Relaxed surfaces of CuNi6O8 (Fm-3m)

Miller indices refer to the conventional cell with roughly a = 8.3 Å. A slab's termination, or an adsorbate's site, needn't be the most stable one. Unless it was free, the lattice is the bulk crystal's, which may come from another functional.

A (100) slab (3 Cu, 18 Ni and 24 O atoms, net moment 3.4 μB), relaxed in r2SCAN with the first 15 atoms held:
45
Lattice="5.8255 0 0 0 5.8461 0 0 0 24.5862" pbc="T T F"
O 2.927 2.923 11.197
O 2.92 0 11.322
Ni 1.467 1.462 11.324
Ni 4.379 1.462 11.324
O 0.013 2.923 11.327
Ni 1.467 4.385 11.324
Ni 4.379 4.385 11.324
O 0.007 0 11.452
Cu 0 0 13.388
Ni 2.913 0 13.388
O 1.368 1.369 13.39
O 4.458 1.369 13.385
Ni 0 2.923 13.388
O 1.368 4.477 13.39
O 4.458 4.477 13.385
O 0.032 0 6.959
O 2.939 0 7.234
O 0.024 2.923 7.226
O 2.927 2.923 7.225
Ni 1.442 1.415 7.256
Ni 4.454 1.414 7.264
Ni 1.442 4.431 7.256
Ni 4.454 4.433 7.264
Cu 2.93 2.923 9.231
Ni 2.932 0 9.262
O 4.304 1.546 9.26
O 1.554 1.551 9.262
Ni 0.019 2.923 9.262
O 1.554 4.295 9.262
O 4.304 4.3 9.26
O 0.009 0 15.335
O 2.856 2.923 15.311
Ni 1.491 1.492 15.447
O 5.82 2.923 15.447
Ni 1.491 4.354 15.447
O 2.918 0 15.451
Ni 4.351 1.48 15.454
Ni 4.351 4.366 15.454
Ni 2.893 0 17.503
O 1.594 1.614 17.465
O 4.206 1.619 17.458
Cu 2.902 2.923 17.544
Ni 5.81 2.923 17.499
O 1.594 4.232 17.465
O 4.206 4.227 17.458
